Relaxed crystal structures

NaInSe2 (I-42d), relaxed in r2SCAN+rVV10:
{"group": "I-42d", "cell": {"a": 6.83, "c": 10.08}, "sites": [["Na", "4a", 0, 0, 0], ["In", "4b", 0, 0, 0.5], ["Se", "8d", 0.284, 0.25, 0.125]]}
